Relaxed point defects in CsSb2PO8 (C2/m)

Each is one defect in a periodic cell, named by the atoms that it adds and removes. Nearby atoms may have rearranged, and its site needn't be the most stable one. Unless it was free, the lattice is the bulk crystal's, which may come from another functional.

N in place of one O atom (Cs8NO63P8Sb16, charge +1), loosely relaxed in r2SCAN:
96
Lattice="9.1391 -3.598 0.0015 -2.1728 3.598 -11.8652 9.1391 10.794 0.0015" pbc="T T T"
P 4.989 3.57 -11.813
P 4.931 10.821 -11.83
O 12.685 7.317 -11.154
O 8.864 2.32 -11.093
O 3.588 3.493 -11.111
O 8.786 4.856 -11.072
O 8.777 9.595 -11.005
O 9.135 12.094 -10.974
Cs 3.916 7.258 -10.882
Cs 13.12 10.761 -10.912
O 6.088 3.624 -10.755
O 6.025 10.779 -10.766
O -0.417 3.587 -9.696
O 10.97 5.801 -9.675
O 1.931 5.045 -9.644
O 8.553 7.204 -9.628
O 10.924 8.751 -9.533
Sb 9.181 1.815 -9.174
Sb 9.139 5.403 -9.159
Sb 3.203 3.718 -9.122
Sb 12.119 7.266 -9.145
Sb 9.036 9.005 -9.087
Sb 8.926 12.577 -9.038
O 1.816 2.176 -8.796
O 4.583 2.347 -8.817
O 13.587 8.506 -8.759
O 4.41 9.53 -8.784
O 7.051 12.35 -8.81
O 7.312 2.067 -8.676
Sb 6.122 3.58 -8.72
O 9.725 3.602 -8.675
O 4.633 4.945 -8.698
O 7.156 9.3 -8.669
Sb 5.922 10.777 -8.744
O 7.304 5.068 -8.635
O 9.462 10.817 -8.447
N 2.191 2.919 -7.509
O 9.558 1.299 -7.225
O 9.438 5.898 -7.2
O 11.55 7.257 -7.197
O -0.236 2.451 -7.076
O 9.31 8.415 -7.138
Cs 5.752 -0.01 -6.738
P 0.833 3.5 -6.72
O 6.006 3.554 -6.702
Cs 6.049 7.189 -6.717
P 10.113 7.179 -6.659
O 15.101 7.236 -6.713
O 1.139 3.594 -5.257
P 5.995 3.58 -5.196
O 10.114 7.126 -5.157
P 15.103 7.202 -5.209
Cs 10.109 10.783 -5.106
Cs 10.155 3.631 -5.02
O 6.685 2.299 -4.688
O 4.538 3.635 -4.706
O 6.778 4.815 -4.697
O 13.66 7.154 -4.682
O 15.807 8.478 -4.7
O 6.744 9.558 -4.728
O 8.854 -1.47 -3.279
O 6.527 7.19 -3.342
O 6.423 -0.008 -3.228
Sb 10.089 0.001 -3.159
O 8.844 1.469 -3.227
O 8.902 8.701 -3.217
O 11.585 1.297 -3.123
O 2.465 2.329 -3.122
O 8.901 5.706 -3.07
O 11.597 5.902 -3.052
Sb 10.11 7.209 -3.096
O 11.642 8.463 -3.11
Sb 6.997 -1.802 -2.753
Sb 3.926 3.625 -2.761
Sb 7.023 8.987 -2.774
Sb 6.977 1.787 -2.731
Sb 7.004 5.402 -2.736
Sb 13.091 7.162 -2.732
O 5.102 2.155 -2.297
O 5.113 5.093 -2.332
O 14.285 5.694 -2.316
O 16.691 7.196 -2.262
O 14.277 8.621 -2.253
O 7.509 3.588 -2.218
Cs 3.075 0.016 -1.142
O 10.03 -0.022 -1.126
Cs 12.189 3.608 -1.002
O 10.112 7.371 -1.04
O 7.323 -1.28 -0.808
O 7.22 1.253 -0.781
O 3.382 3.647 -0.751
O 7.192 5.939 -0.797
O 7.317 8.461 -0.844
O 12.588 7.105 -0.707
P 11.137 0.006 -0.076
P 11.224 7.229 -0.006

N in place of one O atom (Cs8NO63P8Sb16, charge +3), loosely relaxed in r2SCAN:
96
Lattice="9.1391 -3.598 0.0015 -2.1728 3.598 -11.8652 9.1391 10.794 0.0015" pbc="T T T"
P 9.012 3.597 -11.847
P 4.977 10.783 -11.833
O 3.541 3.612 -11.284
O 12.728 7.166 -11.153
O 8.827 9.562 -11.052
O 8.897 12.096 -11.109
O 8.921 2.292 -11.043
O 8.834 4.834 -10.987
Cs 3.989 7.243 -10.876
Cs 13.061 10.749 -10.899
O 6.014 3.607 -10.759
O 6.079 10.78 -10.775
O -0.532 3.601 -9.602
O 10.972 5.704 -9.572
O 8.585 7.192 -9.642
O 10.973 8.645 -9.616
Sb 3.091 3.614 -9.356
O 1.832 2.17 -9.303
O 1.835 5.055 -9.257
Sb 9.036 12.553 -9.19
Sb 9.036 1.826 -9.125
Sb 9.108 5.397 -9.074
Sb 12.167 7.178 -9.149
Sb 9.113 9.004 -9.135
O 4.468 2.344 -8.79
O 4.473 4.894 -8.804
O 13.626 8.459 -8.78
O 4.493 9.492 -8.778
Sb 5.994 10.772 -8.752
O 7.167 2.088 -8.703
Sb 6.005 3.625 -8.714
O 7.222 5.104 -8.659
O 7.245 9.302 -8.681
O 7.187 12.294 -8.722
O 9.628 10.812 -8.593
O 9.577 3.579 -8.521
O 9.384 5.947 -7.15
O 11.58 7.195 -7.21
O 9.402 8.467 -7.193
O 9.186 1.267 -7.071
O 0.047 2.298 -7.096
Cs 5.677 -0.043 -6.815
P 0.732 3.576 -6.747
O 5.891 3.614 -6.704
Cs 5.958 7.229 -6.733
P 10.143 7.212 -6.675
O 15.122 7.177 -6.716
N 2.377 3.573 -6.552
O 1.475 3.583 -5.33
P 5.94 3.604 -5.201
O 10.15 7.234 -5.175
P 15.12 7.191 -5.215
Cs 10.283 3.685 -5.063
Cs 10.138 10.702 -5.099
O 6.675 2.329 -4.73
O 4.498 3.604 -4.652
O 6.69 4.851 -4.698
O 13.675 7.195 -4.689
O 15.859 8.464 -4.729
O 6.73 9.544 -4.693
O 8.881 -1.428 -3.306
O 6.438 0 -3.294
O 8.873 1.436 -3.316
O 6.475 7.2 -3.297
O 8.871 5.711 -3.234
O 8.88 8.685 -3.199
O 11.612 5.913 -3.118
Sb 10.1 7.195 -3.146
O 11.618 8.467 -3.117
O 11.589 1.296 -3.039
O 2.458 2.329 -3.046
Sb 10.104 0.008 -2.918
Sb 6.996 -1.794 -2.794
Sb 6.988 1.792 -2.795
Sb 7.012 5.406 -2.754
Sb 13.082 7.188 -2.757
Sb 3.948 3.614 -2.714
Sb 7.019 8.994 -2.745
O 5.129 2.144 -2.272
O 7.547 3.583 -2.284
O 5.14 5.068 -2.267
O 14.288 5.739 -2.284
O 16.706 7.215 -2.267
O 14.28 8.644 -2.288
Cs 3.01 -0.033 -1.172
O 10.047 7.204 -1.12
O 10.008 -0.017 -0.978
Cs 12.234 3.628 -0.964
O 7.329 -1.261 -0.861
O 7.337 1.269 -0.868
O 7.304 5.924 -0.834
O 12.543 7.176 -0.754
O 7.285 8.456 -0.82
O 3.392 3.626 -0.713
P 11.159 7.196 -0.078
P 7.173 0.006 -0.025

N in place of one O atom (Cs8NO63P8Sb16, atomic moments summing to 0.7 μB), loosely relaxed in r2SCAN:
96
Lattice="9.1391 -3.598 0.0015 -2.1728 3.598 -11.8652 9.1391 10.794 0.0015" pbc="T T T"
P 4.979 3.599 -11.813
P 4.972 10.792 -11.819
O 8.824 2.336 -11.064
O 3.593 3.595 -11.142
O 8.832 4.871 -11.052
O 12.725 7.202 -11.141
O 8.812 9.525 -11.055
O 8.802 12.058 -11.072
Cs 3.88 7.189 -10.855
Cs 13.018 10.794 -10.876
O 6.093 3.608 -10.769
O 6.076 10.789 -10.765
O 1.855 2.124 -9.613
O -0.541 3.6 -9.615
O 1.867 5.057 -9.603
O 10.994 5.745 -9.585
O 8.584 7.196 -9.612
O 10.989 8.66 -9.585
Sb 9.12 12.581 -9.15
Sb 9.136 1.813 -9.142
Sb 3.067 3.584 -9.14
Sb 9.122 5.388 -9.122
Sb 12.192 7.205 -9.137
Sb 9.113 9.006 -9.126
O 4.542 2.288 -8.813
O 4.529 4.88 -8.771
O 13.656 8.49 -8.775
O 4.514 9.516 -8.772
O 7.274 2.115 -8.653
Sb 6.029 3.588 -8.74
O 7.246 9.313 -8.653
Sb 6.024 10.8 -8.733
O 7.253 12.284 -8.663
O 9.68 3.6 -8.599
O 7.259 5.073 -8.649
O 9.654 10.796 -8.597
O 9.452 1.282 -7.174
O 0.277 2.32 -7.175
O 9.416 5.941 -7.169
O 11.599 7.207 -7.194
O 9.409 8.46 -7.171
N 2.526 3.521 -7.128
Cs 5.965 0.007 -6.807
Cs 6.005 7.188 -6.797
O 5.961 3.573 -6.696
P 10.155 7.203 -6.671
O 15.093 7.211 -6.691
P 0.971 3.59 -6.644
P 5.955 3.587 -5.194
O 10.156 7.205 -5.169
P 15.092 7.202 -5.189
O 0.863 3.604 -5.144
Cs 10.079 3.609 -5.054
Cs 10.094 10.79 -5.046
O 6.7 2.332 -4.686
O 4.511 3.588 -4.673
O 6.694 4.851 -4.698
O 13.645 7.206 -4.668
O 15.839 8.456 -4.683
O 6.688 9.535 -4.695
O 6.448 -0.002 -3.264
O 6.441 7.195 -3.276
O 8.854 -1.495 -3.167
O 8.852 1.498 -3.166
O 8.844 5.713 -3.212
O 8.849 8.677 -3.208
Sb 10.064 0.003 -3.113
O 11.579 1.284 -3.108
O 2.437 2.315 -3.099
O 11.586 5.908 -3.096
Sb 10.077 7.193 -3.133
O 11.584 8.481 -3.082
Sb 6.981 -1.792 -2.726
Sb 6.977 1.792 -2.728
Sb 3.906 3.598 -2.739
Sb 6.974 5.403 -2.741
Sb 13.048 7.195 -2.727
Sb 6.979 8.986 -2.739
O 5.098 2.136 -2.281
O 5.096 5.064 -2.291
O 14.242 5.731 -2.279
O 14.244 8.654 -2.269
O 7.499 3.602 -2.234
O 16.645 7.191 -2.235
O 10.024 0.017 -1.092
O 10.014 7.177 -1.106
Cs 3.099 0.001 -0.999
Cs 12.222 3.598 -1.008
O 7.284 -1.267 -0.801
O 7.274 1.269 -0.803
O 7.27 5.928 -0.81
O 7.284 8.458 -0.812
O 3.375 3.609 -0.731
O 12.506 7.189 -0.723
P 11.117 7.188 -0.052
P 11.132 0.01 -0.046

N in place of one O atom (Cs8NO63P8Sb16, charge +2, atomic moments summing to 0.8 μB), loosely relaxed in r2SCAN:
96
Lattice="9.1391 -3.598 0.0015 -2.1728 3.598 -11.8652 9.1391 10.794 0.0015" pbc="T T T"
P 5.051 3.595 -11.847
P 4.94 10.799 -11.836
O 3.608 3.597 -11.182
O 12.688 7.246 -11.164
O 8.862 2.303 -11.082
O 8.789 4.838 -11.034
Cs 3.965 7.301 -10.959
O 8.774 9.593 -11.004
O 9.078 12.102 -10.986
Cs 13.108 10.741 -10.938
O 6.026 10.762 -10.763
O 6.096 3.617 -10.736
O -0.339 3.567 -9.669
O 10.979 5.759 -9.657
O 1.927 5.105 -9.624
O 8.549 7.196 -9.614
O 10.93 8.717 -9.57
Sb 9.142 1.828 -9.172
Sb 3.293 3.869 -9.248
Sb 12.124 7.236 -9.159
Sb 9.151 5.407 -9.132
Sb 9.054 8.998 -9.1
Sb 8.854 12.534 -9.061
O 4.526 2.424 -8.819
O 13.576 8.488 -8.778
O 4.416 9.5 -8.779
O 7 12.365 -8.801
O 7.264 2.012 -8.685
O 1.803 2.224 -8.708
Sb 6.151 3.582 -8.698
O 4.704 5.022 -8.725
Sb 5.904 10.759 -8.741
O 9.686 3.584 -8.618
O 7.325 5.06 -8.591
O 7.194 9.337 -8.645
O 9.536 10.833 -8.493
N 2.085 3.06 -7.68
O 9.513 1.281 -7.2
O 9.443 5.918 -7.183
O 11.569 7.246 -7.211
O 9.349 8.441 -7.154
O -0.269 2.402 -7.071
Cs 5.642 -0.061 -6.656
P 0.719 3.493 -6.676
O 5.956 3.526 -6.709
Cs 6.064 7.226 -6.695
P 10.137 7.198 -6.661
O 15.094 7.247 -6.712
O 1.15 3.5 -5.256
P 5.977 3.568 -5.198
O 10.145 7.179 -5.161
P 15.101 7.205 -5.206
Cs 10.212 3.646 -5
Cs 10.074 10.732 -5.029
O 6.686 2.291 -4.706
O 4.523 3.597 -4.698
O 6.745 4.814 -4.718
O 13.659 7.176 -4.677
O 15.821 8.475 -4.699
O 6.735 9.558 -4.721
O 8.861 1.45 -3.274
O 6.503 7.189 -3.338
O 8.863 -1.486 -3.246
O 6.438 -0.011 -3.228
O 8.888 8.694 -3.205
Sb 10.094 -0.017 -3.11
O 11.592 1.27 -3.112
O 2.472 2.313 -3.09
O 8.896 5.713 -3.132
O 11.595 5.909 -3.053
Sb 10.105 7.21 -3.102
O 11.632 8.472 -3.096
Sb 6.995 -1.81 -2.753
Sb 7.002 1.787 -2.754
Sb 7.011 5.407 -2.757
Sb 7.01 8.978 -2.764
Sb 3.941 3.607 -2.742
Sb 13.083 7.171 -2.73
O 5.132 2.147 -2.275
O 7.536 3.59 -2.262
O 5.129 5.07 -2.322
O 14.276 5.706 -2.306
O 16.679 7.19 -2.252
O 14.275 8.629 -2.25
Cs 3.063 0.002 -1.154
O 10.03 -0.019 -1.094
Cs 12.192 3.605 -1.001
O 10.09 7.344 -1.047
O 7.334 -1.279 -0.802
O 7.334 1.268 -0.812
O 7.237 5.934 -0.823
O 7.296 8.456 -0.831
O 3.388 3.637 -0.729
O 12.574 7.129 -0.7
P 11.148 0.004 -0.053
P 11.203 7.223 -0.016

Te in place of one Sb atom (Cs8O64P8Sb15Te, charge +1), loosely relaxed in r2SCAN:
96
Lattice="9.1391 -3.598 0.0015 -2.1728 3.598 -11.8652 9.1391 10.794 0.0015" pbc="T T T"
P 4.973 3.597 -11.807
P 4.993 10.79 -11.821
O 3.566 3.603 -11.105
O 12.742 7.185 -11.146
O 8.854 12.08 -11.057
O 8.828 2.316 -11.048
O 8.79 4.851 -11.042
O 8.814 9.544 -11.05
Cs 3.911 7.242 -10.907
Cs 13.022 10.743 -10.902
O 6.093 10.797 -10.761
O 6.054 3.595 -10.731
O 1.896 2.182 -9.579
O -0.511 3.597 -9.642
O 1.894 5.036 -9.573
O 10.99 5.722 -9.597
O 8.571 7.199 -9.62
O 10.995 8.646 -9.605
Te 3.046 3.605 -9.158
Sb 9.092 1.805 -9.13
Sb 9.118 5.401 -9.13
Sb 12.189 7.186 -9.147
Sb 9.131 9.005 -9.133
Sb 9.102 12.576 -9.131
O 4.451 2.345 -8.783
O 4.457 4.859 -8.785
O 13.652 8.475 -8.777
O 4.52 9.504 -8.782
Sb 6.037 3.596 -8.71
Sb 6.023 10.793 -8.732
O 7.211 2.076 -8.649
O 9.633 3.584 -8.604
O 7.233 5.084 -8.644
O 7.278 9.339 -8.636
O 9.708 10.812 -8.623
O 7.249 12.291 -8.643
O 9.442 1.266 -7.193
O 0.311 2.343 -7.194
O 2.495 3.61 -7.25
O 9.405 5.935 -7.18
O 11.6 7.183 -7.206
O 9.424 8.46 -7.18
Cs 5.919 -0.05 -6.724
P 1.034 3.604 -6.691
O 5.893 3.589 -6.704
Cs 6.056 7.238 -6.732
P 10.158 7.193 -6.679
O 15.084 7.197 -6.693
O 1.088 3.61 -5.198
P 5.931 3.594 -5.193
O 10.157 7.19 -5.178
P 15.089 7.193 -5.191
Cs 10.096 10.779 -5.059
Cs 10.158 3.615 -5.025
O 6.67 2.327 -4.708
O 4.489 3.601 -4.668
O 6.686 4.847 -4.706
O 13.645 7.19 -4.668
O 15.83 8.455 -4.692
O 6.698 9.535 -4.693
O 6.438 -0.004 -3.259
O 6.449 7.192 -3.279
O 8.848 -1.477 -3.218
O 8.845 1.475 -3.219
O 8.857 5.709 -3.213
O 8.857 8.678 -3.216
Sb 10.08 0 -3.122
O 11.584 1.286 -3.069
O 2.449 2.318 -3.085
O 11.589 5.905 -3.082
Sb 10.084 7.195 -3.132
O 11.595 8.476 -3.097
Sb 6.981 -1.799 -2.739
Sb 6.977 1.791 -2.745
Sb 3.916 3.603 -2.717
Sb 6.99 5.403 -2.742
Sb 13.056 7.189 -2.726
Sb 6.991 8.984 -2.738
O 5.106 2.135 -2.275
O 7.519 3.592 -2.254
O 5.118 5.056 -2.269
O 14.258 5.734 -2.27
O 14.25 8.653 -2.272
O 16.665 7.196 -2.239
Cs 3.044 -0.007 -1.086
O 10.012 -0.02 -1.087
O 10.032 7.22 -1.097
Cs 12.227 3.602 -0.997
O 7.254 -1.268 -0.783
O 7.258 1.262 -0.789
O 7.305 5.927 -0.813
O 7.297 8.459 -0.811
O 3.37 3.601 -0.709
O 12.524 7.195 -0.718
P 11.122 -0.004 -0.04
P 11.137 7.204 -0.048

Te in place of one Sb atom (Cs8O64P8Sb15Te, charge -1), loosely relaxed in r2SCAN:
96
Lattice="9.1391 -3.598 0.0015 -2.1728 3.598 -11.8652 9.1391 10.794 0.0015" pbc="T T T"
P 4.964 10.802 -11.819
O 3.626 3.569 -11.345
O 12.707 7.229 -11.16
O 8.742 2.359 -11.076
O 8.83 4.887 -11.06
O 8.692 12.034 -11.067
O 8.78 9.51 -11.046
Cs 13.026 10.847 -10.862
O 6.104 3.605 -10.779
Cs 3.873 7.138 -10.845
O 6.053 10.788 -10.754
O 1.747 2.002 -9.605
O -0.58 3.599 -9.604
O 1.792 5.128 -9.64
O 10.991 5.761 -9.612
O 8.583 7.196 -9.615
O 10.964 8.692 -9.578
Sb 12.162 7.228 -9.154
Sb 9.116 1.827 -9.13
Te 3.053 3.557 -9.148
Sb 9.133 5.393 -9.119
Sb 9.076 8.995 -9.108
Sb 9.05 12.57 -9.119
O 13.63 8.493 -8.783
O 4.467 9.518 -8.785
O 4.663 2.254 -8.738
Sb 6.065 3.608 -8.732
O 4.627 4.917 -8.737
O 7.184 9.273 -8.66
Sb 5.983 10.781 -8.724
O 7.294 2.138 -8.612
O 9.667 3.631 -8.56
O 7.285 5.103 -8.642
O 7.179 12.28 -8.637
O 9.518 10.763 -8.505
O 9.424 1.262 -7.161
O 0.212 2.341 -7.156
O 11.595 7.233 -7.204
O 2.44 3.547 -7.082
O 9.434 5.943 -7.15
O 9.382 8.45 -7.146
Cs 6.031 0.048 -6.82
Cs 5.945 7.151 -6.82
O 5.977 3.61 -6.668
P 10.159 7.21 -6.662
O 15.025 7.179 -6.68
P 0.981 3.583 -6.646
P 5.956 3.597 -5.176
O 10.205 7.217 -5.16
P 15.059 7.191 -5.179
O 0.922 3.584 -5.14
Cs 10.04 3.578 -5.132
Cs 10.079 10.814 -5.1
O 6.704 2.34 -4.679
O 6.687 4.864 -4.671
O 15.819 8.445 -4.695
O 6.656 9.521 -4.691
O 4.514 3.584 -4.649
O 13.623 7.207 -4.633
O 6.451 -0.003 -3.263
O 6.419 7.195 -3.253
O 8.862 -1.495 -3.228
O 8.86 1.494 -3.233
O 8.839 5.719 -3.238
O 8.84 8.666 -3.231
Sb 10.08 0.002 -3.139
O 11.602 1.277 -3.103
O 2.45 2.306 -3.074
O 11.592 5.914 -3.079
Sb 10.077 7.191 -3.131
O 11.58 8.486 -3.048
Sb 7 -1.797 -2.742
Sb 7 1.796 -2.734
Sb 3.917 3.586 -2.711
Sb 6.978 5.405 -2.728
Sb 13.047 7.205 -2.684
Sb 6.977 8.982 -2.737
O 5.108 5.053 -2.258
O 16.666 7.183 -2.268
O 5.128 2.137 -2.25
O 7.528 3.609 -2.24
O 14.245 5.74 -2.247
O 14.268 8.648 -2.234
O 10.026 0.061 -1.123
O 9.985 7.135 -1.115
Cs 12.202 3.595 -1.008
O 7.437 -1.281 -0.86
Cs 3.083 0.004 -0.911
O 7.411 1.275 -0.851
O 7.27 5.932 -0.8
O 7.3 8.465 -0.811
O 3.367 3.594 -0.714
O 12.472 7.199 -0.692
P 7.222 -0.008 -0.015
P 11.108 0.019 -0.049
P 11.07 7.179 -0.039
